Relaxed crystal structures

RaTiO3 (Pbcm), relaxed in HSE06:
{"group": "Pbcm", "cell": {"a": 5.244, "b": 11.285, "c": 5.745}, "sites": [["Ra", "4d", 0.9308, 0.3928, 0.25], ["Ti", "4d", 0.4732, 0.1556, 0.25], ["O", "4d", 0.1366, 0.1437, 0.25], ["O", "4d", 0.6155, 0.017, 0.25], ["O", "4c", 0.5872, 0.25, 0]]}
